Relaxed structures from a DFT study of interstitial H near the interface of Si4O5N2 on Si(001)

They can include metastable forms and reference structures, such as a clean host or a free molecule. Learned potentials proposed many of the starting structures, and made any amorphous part.

A periodic cell (H13N44O108Si308, charge +1), relaxed in HSE06:
473
Lattice="11.5491 11.5491 0 -11.5491 11.5491 0 -0.5436 -0.5228 28.8671" pbc="T T T"
H 3.98 4.808 0.036
O -0.628 7.266 0.148
O -0.626 18.824 0.159
O -8.247 11.335 0.333
O 0.393 11.349 0.326
O 3.303 11.305 0.35
O -11.158 11.362 0.324
Si -1.247 11.413 0.521
Si 10.296 11.416 0.521
Si -2.239 3.819 0.573
O 5.059 6.021 0.63
Si -6.609 11.226 0.628
Si 4.945 11.241 0.635
Si -2.237 15.372 0.568
O 5.155 17.572 0.614
Si 2.122 3.609 0.723
Si -6.973 7.529 0.676
Si 4.541 7.569 0.682
Si 2.207 15.115 0.661
Si 5.195 14.838 0.828
Si -6.278 14.826 0.891
Si -2.069 7.439 0.99
Si 2.245 7.62 1.045
Si -2.063 18.995 0.999
Si 2.277 19.13 1.036
Si -9.705 11.345 1.128
Si 1.845 11.358 1.139
Si -1.978 13.333 1.828
Si 9.558 13.33 1.832
O -5.994 8.067 1.86
O 5.556 8.055 1.853
Si -1.991 9.567 1.967
Si 9.562 9.572 1.973
Si 1.803 17.071 2.042
Si 1.768 5.567 2.079
Si 5.485 13.006 2.135
Si -6.068 16.813 2.092
Si 5.469 16.782 2.056
Si -2.176 5.511 2.221
Si -6.08 12.972 2.161
Si -9.701 13.369 2.247
Si 1.846 13.385 2.241
Si -2.154 17.06 2.218
Si -6.016 9.653 2.305
Si 5.542 9.653 2.301
Si 1.808 9.444 2.416
Si 1.819 20.97 2.391
Si -3.96 13.272 3.27
Si 7.579 13.266 3.273
Si -0.196 1.865 3.421
Si -4.156 5.599 3.426
Si -3.928 9.645 3.394
Si 7.624 9.648 3.397
Si -0.187 13.41 3.423
Si -0.14 17.104 3.437
Si -4.127 17.159 3.433
Si -0.177 5.564 3.46
Si 3.642 5.553 3.541
Si -0.222 9.457 3.536
Si 3.651 17.106 3.523
Si -0.206 21.003 3.526
Si 3.704 13.271 3.638
Si -7.857 13.278 3.66
Si -7.862 9.562 3.752
Si 3.695 9.563 3.752
Si -4.05 7.606 4.713
Si 7.505 7.615 4.719
Si -4.054 15.197 4.744
Si 7.497 15.195 4.743
Si -0.201 7.504 4.835
Si 11.368 11.449 4.789
Si -3.968 11.479 4.821
Si -0.187 11.453 4.795
Si 7.582 11.481 4.825
Si -0.19 19.044 4.82
Si -0.174 3.7 4.877
Si 3.698 7.517 4.893
Si -7.854 15.232 4.947
Si 3.701 15.231 4.926
Si -0.169 15.252 4.87
Si 3.698 19.059 4.886
Si -7.91 11.441 5.066
Si 3.646 11.448 5.06
Si -2.136 19.081 6.145
Si -2.14 3.697 6.173
Si -2.149 7.533 6.151
Si 1.732 7.532 6.199
Si -5.908 7.555 6.192
Si 5.644 7.554 6.195
Si -5.89 11.426 6.227
Si -2.075 11.447 6.198
Si 5.66 11.425 6.228
Si 9.479 11.445 6.194
Si -5.901 15.222 6.23
Si -2.133 15.249 6.169
Si 1.748 15.23 6.245
Si 5.645 15.22 6.224
Si 1.736 19.08 6.195
Si 1.739 3.682 6.256
Si -9.884 11.434 6.264
Si 1.669 11.434 6.258
Si -2.131 5.628 7.548
Si -2.107 9.483 7.515
Si 1.71 9.476 7.541
Si 9.448 9.481 7.513
Si -2.128 17.178 7.546
Si 1.709 21.021 7.541
Si 1.722 1.777 7.624
Si -5.9 5.626 7.558
Si 1.744 5.629 7.591
Si -5.931 9.481 7.557
Si 5.619 9.483 7.558
Si -5.922 13.314 7.601
Si -2.098 13.343 7.577
Si 1.724 13.328 7.618
Si 5.627 13.315 7.599
Si 9.453 13.339 7.578
Si -5.899 17.177 7.563
Si 1.747 17.175 7.584
Si -0.197 5.634 8.932
Si 3.699 5.634 8.922
Si -7.899 9.497 8.872
Si -4.011 9.493 8.914
Si -0.192 9.488 8.904
Si 3.65 9.497 8.873
Si 7.542 9.491 8.911
Si -7.869 13.302 8.925
Si -4.013 13.309 8.949
Si 3.68 13.302 8.923
Si 7.536 13.307 8.948
Si -0.193 17.181 8.929
Si 3.699 17.182 8.919
Si -0.191 21.036 8.906
Si -0.188 1.779 8.965
Si -4.016 5.63 8.953
Si -0.186 13.329 8.96
Si -4.012 17.181 8.954
Si -0.175 -0.161 10.315
Si -4.026 3.682 10.276
Si -0.173 3.697 10.296
Si -7.888 7.598 10.254
Si -4.017 7.584 10.281
Si -0.175 7.591 10.273
Si 3.661 7.599 10.256
Si 7.534 7.585 10.282
Si -7.889 11.381 10.286
Si -4.025 11.391 10.324
Si -0.175 11.39 10.313
Si 3.661 11.382 10.285
Si 7.526 11.389 10.323
Si -7.863 15.227 10.263
Si -4.026 15.232 10.277
Si -0.173 15.246 10.294
Si 3.686 15.226 10.26
Si -0.173 19.138 10.272
Si -2.111 3.647 11.615
Si 1.772 3.661 11.634
Si -2.087 7.612 11.627
Si -5.966 7.665 11.607
Si 5.585 7.664 11.607
Si -5.949 15.235 11.627
Si -2.109 15.196 11.615
Si 1.773 15.21 11.633
Si 5.6 15.234 11.625
Si -2.085 19.16 11.628
Si 1.747 7.564 11.652
Si -9.786 11.38 11.686
Si -5.983 11.392 11.663
Si -2.092 11.397 11.683
Si 1.764 11.381 11.685
Si 5.567 11.39 11.662
Si 9.457 11.395 11.684
Si 1.748 19.112 11.652
Si -2.064 5.617 12.835
Si -6.01 5.696 12.836
Si 5.54 5.697 12.839
Si -2.064 17.166 12.836
Si 1.758 5.592 12.957
Si -5.984 13.311 13.015
Si 5.566 13.31 13.013
Si 1.758 17.139 12.957
Si -2.103 1.764 13.053
Si 1.748 1.758 13.056
Si -9.746 9.464 13.078
Si -5.933 9.527 13.11
Si -2.101 9.498 13.075
Si 1.803 9.465 13.076
Si 5.617 9.526 13.11
Si 9.449 9.496 13.075
Si -2.104 13.314 13.053
Si 1.748 13.308 13.055
Si -4.033 5.778 14.025
Si -4.031 17.326 14.029
Si -0.21 5.442 14.241
Si -0.21 16.991 14.242
Si 3.698 5.676 14.298
Si 3.698 17.223 14.296
Si -0.182 1.713 14.436
Si -0.151 9.422 14.394
Si -4.067 13.279 14.376
Si -0.182 13.262 14.434
Si 7.482 13.277 14.374
Si -7.875 13.365 14.431
Si 3.675 13.364 14.429
Si -0.151 20.971 14.396
Si -7.836 9.462 14.523
Si 3.713 9.461 14.521
Si -3.995 9.631 14.512
Si 7.556 9.627 14.512
Si -4.222 3.865 15.272
Si -4.221 15.414 15.277
Si -0.122 7.365 15.522
Si -0.122 18.913 15.524
Si -4.019 7.546 15.572
Si 7.532 7.544 15.576
Si 3.606 3.813 15.735
Si 3.607 15.362 15.734
Si -0.267 3.62 15.825
Si -11.734 11.318 15.804
Si -0.186 11.318 15.801
Si -7.816 11.454 15.811
Si 3.732 11.452 15.808
Si -0.268 15.168 15.826
Si -7.808 7.47 15.858
Si 3.742 7.47 15.861
Si -3.934 11.543 16.055
Si 7.617 11.541 16.052
Si -2.487 3.864 16.736
Si -2.487 15.411 16.744
Si -2.066 7.081 16.76
Si -5.931 15.996 16.784
Si 5.62 15.996 16.782
Si -2.064 18.626 16.765
Si -5.764 6.798 16.933
Si 5.787 6.797 16.938
Si 1.694 6.877 16.913
Si 1.694 18.425 16.914
Si -9.803 11.744 17.014
Si 1.745 11.743 17.011
H -9.824 13.243 17.006
H 1.725 13.243 17.002
Si 1.701 4.373 17.055
Si 1.701 15.922 17.052
Si -5.979 11.519 17.315
Si 5.573 11.515 17.308
N -2.264 5.431 17.403
N -2.259 16.976 17.411
Si -1.872 11.515 17.467
Si 9.676 11.514 17.469
O -3.255 2.758 17.757
O -3.26 14.308 17.765
O 1.39 7.838 18.217
O -6.197 10.126 18.211
O 5.356 10.121 18.206
O 1.394 19.384 18.22
O -5.517 15.501 18.329
O 6.037 15.5 18.326
N -1.796 7.639 18.397
O -2.085 10.236 18.442
O 9.465 10.233 18.443
N -5.911 12.9 18.434
N 5.642 12.899 18.421
N -1.791 19.185 18.401
O -1.311 1.112 18.534
O 1.982 3.714 18.542
O -5.26 6.985 18.489
O 6.296 6.976 18.493
O -1.31 12.663 18.53
O 1.98 15.263 18.538
Si 6.896 14.149 18.591
Si -4.657 14.152 18.6
Si -1.86 6.016 18.936
Si -1.853 17.563 18.943
Si 1.844 11.505 19.347
Si -2.168 8.944 19.407
Si -9.705 11.504 19.351
Si -2.167 20.49 19.408
O -0.43 5.456 19.45
Si 4.425 9.95 19.549
O -0.423 17.006 19.46
O -8.13 8.677 19.566
O 3.418 8.675 19.562
Si -7.125 9.952 19.555
N -7.994 11.456 19.621
N 3.557 11.454 19.606
Si 1.812 8.378 19.672
Si 1.814 19.925 19.676
Si -7.016 12.879 19.799
Si 4.536 12.877 19.784
N 1.043 1.493 19.941
Si -4.415 7.076 19.871
N 1.044 13.042 19.938
Si -4.409 18.618 19.876
Si -0.681 1.317 20.033
Si 1.915 3.047 20.021
N -3.752 8.677 20.01
N 7.799 8.672 20.011
N -10.36 9.993 20.036
N 1.19 9.994 20.034
Si -0.68 12.868 20.03
Si 1.92 14.594 20.018
N -3.074 5.935 20.114
O -4.155 13.869 20.103
O 7.404 13.861 20.091
N -3.063 17.484 20.125
N -8.077 14.08 20.58
N 3.478 14.075 20.566
O 1.352 7.109 20.666
O -1.172 9.03 20.737
O 1.358 18.658 20.671
O -1.173 20.577 20.74
Si 0.437 5.715 20.8
O -6.139 9.717 20.813
O 5.41 9.713 20.807
O 7.555 11.248 20.823
O -4.001 11.254 20.829
Si 0.446 17.261 20.809
O -1.4 2.484 20.906
H 6.143 6.844 20.925
H -5.413 6.851 20.92
O -0.932 11.54 20.904
O 10.62 11.538 20.909
O -1.403 14.034 20.901
O 1.314 4.307 20.958
O 1.323 15.853 20.959
Si -4.538 9.748 21.071
Si 7.011 9.745 21.068
Si -0.094 10.19 21.163
Si -4.51 12.744 21.236
Si 7.042 12.739 21.225
Si -0.094 21.736 21.164
N 5.364 12.717 21.331
N -6.19 12.726 21.352
Si -2.544 5.65 21.715
Si -2.53 17.201 21.728
N -0.81 5.889 22.011
N -0.795 17.435 22.027
H -8.654 12.076 22.1
H 2.9 12.069 22.081
Si -7.679 13.169 22.079
Si 3.876 13.161 22.064
O -2.911 4.158 22.21
O -2.903 15.709 22.22
Si -2.301 2.67 22.262
Si -2.295 14.219 22.264
O 7.982 13.215 22.449
O -3.566 13.22 22.456
O -3.465 6.683 22.558
O -4.242 9.261 22.602
O 7.305 9.262 22.6
O -3.456 18.235 22.566
O -11 10.35 22.659
O 0.548 10.357 22.656
Si -4.331 7.81 23.312
Si 7.223 7.812 23.314
O -5.917 7.426 23.37
O 5.637 7.422 23.373
O -1.399 2.443 23.578
O 3.955 13.585 23.639
O -1.389 13.982 23.572
H 1.278 4.798 23.679
Si -0.61 6.181 23.695
O -7.613 13.588 23.666
H 1.286 16.317 23.711
Si -0.587 17.718 23.716
O -0.772 7.761 24.06
Si -10.551 10.872 24.149
Si 1.009 10.88 24.146
O -0.756 19.297 24.085
H -4.48 4.379 24.333
N 0.839 5.477 24.284
O -8.32 8.082 24.348
O 3.229 8.076 24.343
H -4.473 15.95 24.335
N 0.857 17.011 24.308
O -1.906 5.543 24.448
O -9.049 11.481 24.377
O 2.508 11.487 24.364
O -1.9 17.091 24.455
O 0.039 0.535 24.601
O 0.041 12.079 24.611
Si -6.84 7.506 24.694
Si 4.712 7.513 24.693
Si -1.069 1.649 24.938
N -3.726 7.744 24.917
Si -7.962 12.557 24.912
Si 3.583 12.586 24.907
Si -1.062 13.201 24.942
N -3.726 19.301 24.921
N 0.882 9.472 25.114
N 0.881 21.026 25.127
N -4.438 4.948 25.165
N -4.423 16.505 25.176
Si -3.17 6.086 25.306
Si -0.642 8.749 25.342
Si -3.154 17.65 25.311
O -6.938 6.024 25.38
O 4.62 6.03 25.388
O -6.637 11.786 25.415
O 4.904 11.802 25.425
Si -0.641 20.299 25.358
Si -9.354 8.488 25.549
Si 2.195 8.49 25.542
O -1.76 9.899 25.474
O 9.787 9.902 25.471
O -2.334 12.457 25.618
O 9.213 12.457 25.618
N -6.173 8.613 25.833
N 5.372 8.616 25.833
Si 1.327 5.55 25.927
O -0.523 2.741 25.992
Si -4.491 8.822 26.038
Si 7.053 8.832 26.04
N -4.275 10.545 26.041
N 7.267 10.551 26.041
O -0.529 14.304 25.984
Si 1.348 17.087 25.96
O 3.047 13.503 26.128
Si -5.807 5.141 26.169
O 1.818 7.058 26.214
O -8.475 13.456 26.186
Si -5.786 16.715 26.172
O 1.811 18.612 26.22
O 2.476 4.457 26.312
Si -2.646 11.01 26.267
Si 8.897 11.009 26.267
O 2.478 16.012 26.39
O -0.644 7.882 26.703
O -8.593 9.358 26.667
O 2.95 9.357 26.663
Si -5.626 11.443 26.655
Si 5.917 11.46 26.66
O -0.648 19.454 26.73
N -6.443 15.238 26.796
N 5.105 15.222 26.8
N -2.673 6.147 26.93
Si -8.124 14.858 26.907
N -2.672 17.717 26.937
N 0.012 5.229 26.996
Si 3.41 14.836 27.01
N 0.001 16.789 26.999
Si -7.099 9.084 27.183
Si 4.445 9.095 27.182
Si -0.381 3.59 27.346
O -5.103 12.841 27.296
O 6.463 12.838 27.311
Si -0.395 15.15 27.345
O -5.243 6.022 27.422
Si -1.086 6.491 27.412
Si -1.08 18.051 27.423
O -4.088 8.369 27.549
O -5.241 17.561 27.454
O 7.444 8.375 27.554
Si -3.91 6.786 27.938
N -6.459 10.528 27.889
N 5.088 10.529 27.891
O -2.332 11.015 27.861
O 9.217 11.014 27.86
Si -5.47 14.292 27.923
Si 6.082 14.3 27.931
Si -3.906 18.348 27.948
O 0.775 2.838 28.201
O -7.171 7.891 28.25
O 4.364 7.882 28.236
O 0.713 14.39 28.227
O -1.677 15.125 28.296
O -1.617 3.556 28.351
O -4.093 3.413 28.469
H 1.2 7.305 28.545
O -4.126 14.961 28.501
H 1.219 18.841 28.545
N 3.195 14.541 28.727
N 3.207 3.275 28.758

A periodic cell (H13N44O108Si308, net moment 1 μB), relaxed in HSE06:
473
Lattice="11.5491 11.5491 0 -11.5491 11.5491 0 -0.5436 -0.5228 28.8671" pbc="T T T"
O -0.625 7.249 0.163
O -0.628 18.818 0.162
O -11.16 11.332 0.327
O -8.25 11.307 0.348
O 0.392 11.375 0.34
Si 2.187 3.271 0.398
O 3.295 11.33 0.358
Si -1.249 11.421 0.537
Si 10.296 11.411 0.511
Si -2.211 3.811 0.588
O 5.039 6.021 0.617
Si -6.606 11.238 0.63
Si 4.936 11.247 0.639
Si -2.237 15.375 0.578
O 5.16 17.58 0.623
Si -6.971 7.537 0.682
Si 4.543 7.557 0.689
Si 2.223 15.133 0.659
Si -6.362 14.817 0.799
Si 5.22 14.852 0.837
H 1.79 4.644 0.997
Si -2.063 7.437 1
Si -2.069 18.985 0.999
Si 2.278 19.133 1.039
Si 2.258 7.712 1.089
Si -9.709 11.317 1.142
Si 1.842 11.407 1.158
O 5.563 8.067 1.85
Si -1.984 13.339 1.841
Si 9.555 13.323 1.839
O -5.995 8.076 1.868
Si -1.991 9.571 1.977
Si 9.553 9.569 1.965
Si -6.145 16.77 2.04
Si 1.793 17.08 2.039
Si -6.055 13.006 2.129
Si 5.487 13.013 2.138
Si 5.468 16.795 2.069
Si -2.189 5.515 2.236
Si -9.717 13.351 2.224
Si -2.186 17.06 2.232
Si -6.017 9.666 2.306
Si 5.535 9.658 2.302
Si 1.848 13.426 2.25
Si 1.722 5.901 2.405
Si 1.807 9.517 2.447
Si 1.816 20.955 2.405
Si -3.967 13.276 3.276
Si 7.577 13.269 3.28
Si -0.195 1.879 3.413
Si -4.164 5.614 3.441
Si 7.618 9.65 3.397
Si -3.932 9.655 3.401
Si -0.189 13.427 3.43
Si -0.158 17.113 3.434
Si -4.191 17.153 3.406
Si 3.641 17.117 3.525
Si -0.217 21.012 3.526
Si -0.254 5.63 3.567
Si 3.667 5.588 3.601
Si -0.228 9.474 3.554
Si -7.849 13.29 3.614
Si 3.706 13.284 3.642
Si -7.861 9.574 3.756
Si 3.702 9.574 3.769
Si -4.058 7.623 4.727
Si 7.491 7.608 4.709
Si -4.063 15.208 4.739
Si 7.495 15.202 4.749
Si -3.969 11.489 4.827
Si -0.194 11.47 4.805
Si 7.58 11.483 4.828
Si 11.365 11.465 4.786
Si -0.201 19.053 4.82
Si -0.181 3.707 4.89
Si 3.714 7.538 4.928
Si -0.243 7.555 4.904
Si -7.856 15.227 4.942
Si 3.699 15.242 4.931
Si -0.176 15.267 4.875
Si 3.692 19.071 4.89
Si -7.914 11.469 5.048
Si 3.65 11.461 5.069
Si -2.151 19.086 6.139
Si -2.145 3.705 6.184
Si 1.73 7.545 6.209
Si -5.917 7.567 6.198
Si -2.186 7.58 6.201
Si 5.659 7.587 6.22
Si -5.898 11.44 6.222
Si 5.662 11.44 6.238
Si -2.082 11.464 6.209
Si 9.477 11.455 6.196
Si -5.907 15.227 6.229
Si 1.744 15.24 6.246
Si 5.643 15.232 6.229
Si -2.145 15.264 6.168
Si 1.727 19.091 6.193
Si 1.74 3.69 6.257
Si -9.884 11.447 6.256
Si 1.668 11.444 6.262
Si 1.708 9.488 7.55
Si 9.442 9.488 7.509
Si -2.135 17.188 7.547
Si 1.706 21.035 7.536
Si 1.717 1.786 7.624
Si -5.903 5.637 7.562
Si -2.138 5.643 7.556
Si 1.742 5.638 7.593
Si -5.939 9.498 7.557
Si -2.129 9.518 7.552
Si 5.628 9.506 7.579
Si -5.925 13.323 7.603
Si 1.721 13.338 7.62
Si 5.626 13.329 7.606
Si 9.446 13.347 7.585
Si -2.105 13.361 7.582
Si -5.903 17.188 7.56
Si 1.743 17.186 7.584
Si -0.2 5.642 8.933
Si 3.697 5.642 8.921
Si -7.906 9.508 8.872
Si -4.031 9.518 8.935
Si -0.196 9.502 8.914
Si 3.649 9.51 8.88
Si 7.547 9.509 8.924
Si -7.873 13.31 8.925
Si 3.677 13.311 8.926
Si -0.198 17.19 8.927
Si 3.695 17.191 8.919
Si -0.194 21.045 8.901
Si -0.192 1.787 8.967
Si -4.021 5.64 8.96
Si -4.019 13.32 8.955
Si -0.19 13.34 8.962
Si 7.532 13.317 8.957
Si -4.019 17.189 8.954
Si -0.178 -0.155 10.315
Si -4.03 3.693 10.283
Si -0.177 3.706 10.297
Si -7.891 7.607 10.252
Si -4.023 7.596 10.284
Si -0.177 7.599 10.274
Si 3.658 7.608 10.256
Si 7.53 7.593 10.281
Si -7.893 11.39 10.287
Si -4.036 11.409 10.34
Si -0.178 11.402 10.319
Si 3.658 11.392 10.291
Si 7.527 11.402 10.334
Si -7.865 15.235 10.262
Si -4.03 15.243 10.281
Si 3.683 15.236 10.262
Si -0.175 15.256 10.295
Si -0.176 19.147 10.268
Si -2.113 3.655 11.618
Si 1.77 3.668 11.634
Si -2.089 7.619 11.626
Si -5.971 7.671 11.608
Si 5.581 7.672 11.606
Si -5.953 15.243 11.629
Si -2.112 15.203 11.616
Si 1.77 15.217 11.635
Si 5.595 15.242 11.63
Si 1.745 19.117 11.646
Si -2.087 19.165 11.624
Si 1.744 7.57 11.653
Si -9.789 11.386 11.685
Si -5.993 11.403 11.672
Si -2.095 11.405 11.687
Si 1.761 11.389 11.689
Si 5.564 11.398 11.667
Si 9.458 11.405 11.689
Si -2.067 5.626 12.835
Si -6.014 5.705 12.841
Si 5.537 5.706 12.838
Si -2.065 17.174 12.836
Si 1.756 5.598 12.958
Si -5.989 13.321 13.021
Si 5.562 13.318 13.017
Si 1.757 17.148 12.956
Si -2.104 1.773 13.055
Si 1.746 1.764 13.055
Si -9.747 9.466 13.072
Si -5.936 9.531 13.111
Si -2.102 9.503 13.074
Si 1.8 9.47 13.078
Si 5.614 9.531 13.11
Si 9.446 9.5 13.073
Si -2.105 13.322 13.055
Si 1.746 13.315 13.058
Si -4.034 5.784 14.028
Si -4.034 17.334 14.025
Si -0.213 5.448 14.241
Si -0.21 16.998 14.241
Si 3.697 5.681 14.299
Si 3.694 17.23 14.3
Si -0.183 1.717 14.434
Si -0.154 9.427 14.396
Si -4.067 13.283 14.376
Si -0.183 13.267 14.437
Si 7.481 13.283 14.375
Si -7.879 13.37 14.433
Si 3.672 13.369 14.433
Si -0.151 20.968 14.387
Si -7.84 9.461 14.52
Si 3.711 9.463 14.522
Si -3.993 9.629 14.51
Si 7.553 9.629 14.51
Si -4.222 3.871 15.273
Si -4.22 15.421 15.271
Si -0.124 7.369 15.523
Si -0.122 18.917 15.525
Si -4.017 7.548 15.579
Si 7.531 7.547 15.578
Si 3.607 3.818 15.735
Si 3.604 15.367 15.735
Si -0.269 3.622 15.823
Si -11.735 11.313 15.79
Si -0.189 11.322 15.804
Si -7.821 11.451 15.805
Si 3.728 11.454 15.809
Si -0.264 15.174 15.823
Si -7.809 7.474 15.866
Si 3.742 7.473 15.864
Si -3.928 11.539 16.047
Si 7.613 11.542 16.046
Si -2.487 3.864 16.738
Si -2.481 15.418 16.731
Si -2.063 7.08 16.767
Si -5.927 15.997 16.783
Si 5.617 16 16.78
Si -2.063 18.63 16.766
Si -5.762 6.8 16.94
Si 5.787 6.797 16.94
Si 1.692 6.88 16.913
Si 1.692 18.431 16.92
Si 1.698 4.38 17.046
Si -9.809 11.735 17.008
Si 1.742 11.741 17.015
H -9.83 13.235 17.006
H 1.723 13.241 17.01
Si 1.7 15.926 17.056
Si -5.973 11.506 17.292
Si 5.569 11.514 17.305
N -2.257 5.428 17.409
Si 9.674 11.503 17.448
N -2.257 16.98 17.41
Si -1.874 11.511 17.473
O -3.247 14.304 17.742
O -3.261 2.758 17.755
O 1.387 7.836 18.22
O -6.184 10.116 18.199
O 5.357 10.12 18.204
O 1.388 19.391 18.225
O -5.503 15.495 18.324
O 6.03 15.5 18.323
N -1.786 7.635 18.403
O -2.083 10.229 18.445
O 9.458 10.233 18.434
N -5.902 12.898 18.393
N 5.633 12.899 18.416
N -1.79 19.187 18.402
O -1.298 1.108 18.494
O 1.977 3.718 18.529
O -5.249 6.971 18.495
O 6.297 6.971 18.495
O -1.314 12.657 18.539
O 1.978 15.26 18.539
Si -4.644 14.141 18.576
Si 6.888 14.148 18.585
Si -1.846 6.011 18.942
Si -1.85 17.564 18.944
Si -9.703 11.499 19.344
Si -2.162 8.937 19.413
Si 1.841 11.499 19.35
Si -2.169 20.493 19.406
O -0.415 5.455 19.457
Si -7.117 9.946 19.541
Si 4.425 9.946 19.546
O -0.419 17.008 19.459
O -8.128 8.674 19.56
O 3.419 8.671 19.555
N -7.987 11.45 19.585
N 3.555 11.449 19.603
Si 1.815 8.373 19.676
Si 1.816 19.926 19.682
Si -7.007 12.874 19.753
Si 4.53 12.873 19.783
N 1.047 1.492 19.924
Si -4.403 7.06 19.878
N 1.043 13.038 19.939
Si -4.406 18.613 19.878
Si -0.679 1.32 19.996
Si 1.924 3.042 20.005
N -3.745 8.663 20.014
N 7.798 8.668 20.009
N 1.192 9.989 20.043
Si -0.68 12.862 20.038
Si 1.918 14.591 20.018
N -3.056 5.927 20.123
N -10.353 9.994 20.051
O -4.129 13.84 20.07
O 7.388 13.859 20.085
N -3.059 17.481 20.126
N -8.064 14.071 20.539
N 3.474 14.07 20.567
O 1.365 7.103 20.669
O -1.168 9.026 20.744
O 1.362 18.656 20.674
O -1.175 20.587 20.737
O -1.421 2.493 20.837
Si 0.452 5.706 20.808
O -6.134 9.71 20.801
O 5.408 9.706 20.805
O -3.982 11.234 20.829
O 7.548 11.242 20.813
Si 0.447 17.26 20.812
H -5.402 6.832 20.924
H 6.144 6.838 20.926
O -0.926 11.534 20.912
O 10.614 11.547 20.876
O -1.397 14.028 20.911
O 1.33 4.298 20.952
O 1.323 15.851 20.959
Si -4.533 9.734 21.074
Si 7.009 9.739 21.068
Si -0.09 10.184 21.176
Si -4.498 12.729 21.21
Si 7.032 12.731 21.215
Si -0.101 21.75 21.166
N -6.177 12.707 21.294
N 5.356 12.706 21.329
Si -2.522 5.644 21.727
Si -2.528 17.199 21.732
N -0.787 5.877 22.026
H -8.649 12.064 22.046
Si -7.662 13.146 22.028
N -0.793 17.431 22.029
H 2.891 12.062 22.08
Si 3.871 13.151 22.066
Si -2.296 2.652 22.214
O -2.891 4.148 22.21
O -2.901 15.705 22.218
Si -2.298 14.213 22.27
O -3.574 13.217 22.44
O 7.977 13.215 22.429
O -3.452 6.676 22.558
O -4.242 9.246 22.603
O 7.305 9.257 22.599
O -3.457 18.235 22.562
O -11.04 10.385 22.669
O 0.55 10.351 22.668
Si -4.32 7.796 23.32
Si 7.221 7.808 23.319
O -5.906 7.411 23.375
O 5.634 7.425 23.374
O -1.355 2.352 23.478
O -7.554 13.555 23.599
O 3.954 13.574 23.639
O -1.401 13.969 23.582
H 1.271 4.745 23.728
Si -0.584 6.161 23.718
H 1.285 16.299 23.717
Si -0.582 17.709 23.72
O -0.754 7.742 24.076
O -0.743 19.288 24.086
Si -10.544 10.886 24.157
Si 1.009 10.87 24.163
H -4.463 4.362 24.34
N 0.86 5.457 24.315
O -8.309 8.071 24.344
O -9.028 11.465 24.318
H -4.457 15.923 24.344
N 0.861 16.998 24.31
O -1.897 5.529 24.446
O 3.227 8.064 24.353
O 2.507 11.483 24.374
O -1.899 17.086 24.451
O 0.043 12.075 24.621
O 0.072 0.551 24.671
Si -6.831 7.495 24.699
Si 4.711 7.499 24.7
Si -1.098 1.636 24.896
N -3.715 7.73 24.924
Si -7.939 12.551 24.858
Si 3.586 12.58 24.915
N -3.726 19.294 24.922
Si -1.067 13.191 24.955
N 0.884 9.461 25.13
N 0.89 21.024 25.117
N -4.426 4.938 25.167
N -4.421 16.501 25.17
Si -3.153 6.071 25.314
Si -3.156 17.64 25.312
O -6.927 6.012 25.382
O 4.626 6.016 25.382
Si -0.635 8.727 25.364
O -6.629 11.772 25.402
O 4.909 11.799 25.428
Si -0.629 20.292 25.358
Si -9.345 8.485 25.541
O -1.754 9.877 25.499
O 9.79 9.886 25.469
O 9.182 12.422 25.548
Si 2.197 8.473 25.557
O -2.334 12.437 25.623
N -6.165 8.599 25.838
N 5.37 8.606 25.84
O -0.729 2.836 25.898
Si 1.363 5.52 25.967
Si -4.484 8.811 26.044
Si 7.049 8.818 26.047
N -4.273 10.531 26.045
N 7.263 10.536 26.049
O -8.489 13.492 26.041
O -0.548 14.298 26
Si 1.357 17.082 25.962
O 3.057 13.504 26.132
Si -5.793 5.132 26.171
O 1.823 7.046 26.234
Si -5.79 16.686 26.171
O 1.816 18.61 26.211
Si -2.646 10.993 26.282
Si 8.894 10.996 26.252
O 2.507 4.445 26.359
O 2.494 16.013 26.393
O -0.633 7.85 26.716
O -8.586 9.355 26.659
O 2.951 9.356 26.667
Si -5.625 11.443 26.652
Si 5.917 11.451 26.668
O -0.638 19.448 26.73
N -6.42 15.206 26.774
N 5.123 15.214 26.804
N -2.656 6.121 26.939
Si -8.106 14.801 26.936
N -2.666 17.709 26.936
N 0.036 5.19 27.027
Si 3.426 14.836 27.017
N 0.01 16.786 27.001
Si -7.095 9.083 27.185
Si 4.443 9.086 27.191
Si -0.397 3.54 27.299
O -5.084 12.827 27.295
O 6.464 12.829 27.321
O -5.229 6.013 27.424
Si -1.065 6.455 27.431
Si -0.384 15.148 27.357
O -5.239 17.551 27.442
Si -1.077 18.046 27.425
O -4.071 8.355 27.551
O 7.448 8.362 27.558
O 9.231 11.036 27.843
O 0.75 2.576 27.919
Si -3.893 6.774 27.943
N -6.459 10.525 27.887
N 5.083 10.525 27.896
O -2.334 11.01 27.875
Si -5.456 14.287 27.923
Si 6.112 14.299 27.937
Si -3.908 18.331 27.947
O -7.172 7.887 28.249
O 4.357 7.879 28.242
O 0.751 14.392 28.21
O -1.635 15.133 28.347
O -4.038 3.395 28.44
O -1.528 3.535 28.434
O -4.093 14.95 28.474
H 1.219 18.851 28.549
H 1.166 7.294 28.596
N -8.328 14.4 28.626
N 3.218 14.549 28.735
